Relaxed point defects in Ca2Hf7O16 (R-3)

Each is one defect in a periodic cell, named by the atoms that it adds and removes. Nearby atoms may have rearranged, and its site needn't be the most stable one. Unless it was free, the lattice is the bulk crystal's, which may come from another functional.

O in place of one Hf atom (Ca6Hf20O49, charge -6), loosely relaxed in r2SCAN:
75
Lattice="-3.1635 -1.8264 -8.7857 -9.4905 -5.4793 0 -9.4905 5.4793 0" pbc="T T T"
Hf -9.469 -1.859 -8.774
Hf -15.825 -1.773 -8.757
Hf -12.638 -7.247 -8.72
Ca -9.531 -5.476 -8.7
Ca -12.619 0.014 -8.747
Ca -15.595 -5.421 -8.617
O -8.585 -3.47 -7.76
O -4.991 -1.909 -7.686
O -17.644 -1.689 -7.7
O -11.235 -1.676 -7.677
O -8.441 -0.374 -7.711
O -14.848 -0.204 -7.738
O -11.78 1.981 -7.685
O -15.098 -3.293 -7.609
O -11.554 -6.026 -7.477
O -12.666 -3.673 -6.723
O -9.426 1.784 -6.48
O -15.822 1.811 -6.252
O -12.635 -0.065 -6.195
O -6.243 0.032 -6.215
O -9.494 -5.481 -6.082
Hf -8.343 -3.849 -5.754
Hf -14.613 0.198 -5.757
Hf -8.247 0.215 -5.764
Hf -11.434 1.562 -5.761
Hf -14.49 -3.849 -5.693
Hf -11.861 -1.951 -5.683
Hf -18.167 -1.839 -5.734
Hf -5.494 -1.829 -5.738
Hf -11.477 -5.078 -5.611
O -10.319 -3.219 -5.498
O -7.711 -1.845 -5.256
O -16.831 -3.352 -5.158
O -14.184 -1.85 -5.236
O -16.604 -0.365 -5.239
O -3.955 -0.355 -5.24
O -10.255 -0.177 -5.168
O -13.543 2.16 -5.231
O -10.699 3.4 -5.122
O -12.71 -3.598 -4.404
O -8.231 -3.937 -3.721
O -11.264 -5.562 -3.595
O -5.535 -1.727 -3.632
O -12.005 -1.204 -3.628
O -8.024 0.057 -3.607
O -14.542 0.224 -3.644
O -5.486 1.338 -3.597
O -18.097 -1.57 -3.525
O -11.733 1.549 -3.533
Hf -13.656 -2.175 -3.003
Hf -7.576 -2.074 -3.007
Hf -10.348 -0.085 -3.016
Hf -16.568 -0.007 -3.02
Hf -3.833 0.145 -3.016
Hf -7.458 2.021 -3.011
Hf -13.847 2.087 -2.982
Hf -10.693 3.456 -2.996
O -15.7 -1.862 -2.59
O -9.484 -1.79 -2.549
O -3.175 -1.791 -2.499
O -9.462 1.781 -2.485
O -15.809 1.828 -2.226
O -12.935 -3.678 -1.949
O -4.676 -0.254 -1.164
O -13.586 -1.313 -1.125
O -17.19 -0.121 -1.075
O -7.322 -1.525 -1.036
O -10.872 -0.004 -1.035
O -7.15 1.602 -1.046
O -13.476 1.65 -1.04
O -10.391 3.925 -1.039
O -10.3 -3.809 -0.617
Ca -9.531 -1.765 -0.2
Ca -15.764 -1.831 -0.053
Ca -3.178 -1.81 -0.023

O in place of one Hf atom (Ca6Hf20O49, charge -5, atomic moments summing to 0.9 μB), loosely relaxed in r2SCAN:
75
Lattice="-3.1635 -1.8264 -8.7857 -9.4905 -5.4793 0 -9.4905 5.4793 0" pbc="T T T"
Hf -15.825 -1.788 -8.758
Hf -9.495 -1.835 -8.755
Hf -12.634 -7.288 -8.731
Ca -9.512 -5.468 -8.719
Ca -12.629 0.016 -8.75
Ca -15.607 -5.398 -8.609
O -8.571 -3.45 -7.782
O -4.992 -1.902 -7.695
O -17.649 -1.719 -7.712
O -11.246 -1.685 -7.681
O -8.452 -0.357 -7.71
O -14.857 -0.216 -7.739
O -11.797 2.012 -7.676
O -15.077 -3.288 -7.599
O -11.592 -5.986 -7.513
O -12.657 -3.662 -6.68
O -9.439 1.778 -6.452
O -15.818 1.809 -6.265
O -12.636 -0.061 -6.204
O -6.245 0.034 -6.218
O -18.985 -0.005 -6.131
Hf -8.339 -3.853 -5.767
Hf -14.616 0.194 -5.758
Hf -8.247 0.213 -5.759
Hf -14.502 -3.844 -5.688
Hf -11.848 -1.934 -5.661
Hf -18.168 -1.84 -5.743
Hf -5.497 -1.83 -5.747
Hf -11.44 1.562 -5.748
Hf -11.463 -5.078 -5.614
O -10.316 -3.223 -5.498
O -7.701 -1.847 -5.256
O -16.82 -3.35 -5.161
O -14.174 -1.85 -5.22
O -16.612 -0.363 -5.245
O -3.955 -0.348 -5.248
O -10.264 -0.198 -5.165
O -13.556 2.154 -5.221
O -10.717 3.423 -5.139
O -12.697 -3.598 -4.371
O -8.238 -3.937 -3.735
O -11.276 -5.576 -3.601
O -5.516 -1.7 -3.624
O -12.013 -1.21 -3.604
O -8.032 0.06 -3.608
O -14.541 0.206 -3.637
O -5.479 1.353 -3.576
O -18.107 -1.574 -3.533
O -11.724 1.552 -3.548
Hf -3.846 0.083 -3.066
Hf -13.676 -2.173 -3.006
Hf -7.578 -2.069 -3.017
Hf -10.341 -0.09 -3.007
Hf -16.579 -0.006 -3.027
Hf -7.462 2.025 -3.008
Hf -13.855 2.074 -2.985
Hf -10.694 3.448 -3.005
O -15.706 -1.857 -2.585
O -9.477 -1.79 -2.526
O -3.181 -1.808 -2.471
O -9.467 1.78 -2.481
O -6.324 -3.647 -2.247
O -12.881 -3.752 -1.976
O -4.65 -0.164 -1.16
O -7.286 -1.502 -1.052
O -13.566 -1.404 -1.096
O -17.199 -0.119 -1.081
O -10.873 -0.002 -1.032
O -13.49 1.618 -1.046
O -7.163 1.614 -1.038
O -10.391 3.932 -1.046
O -10.29 -3.78 -0.606
Ca -9.503 -1.729 -0.174
Ca -15.765 -1.829 -0.038
Ca -3.162 -1.819 -0.007
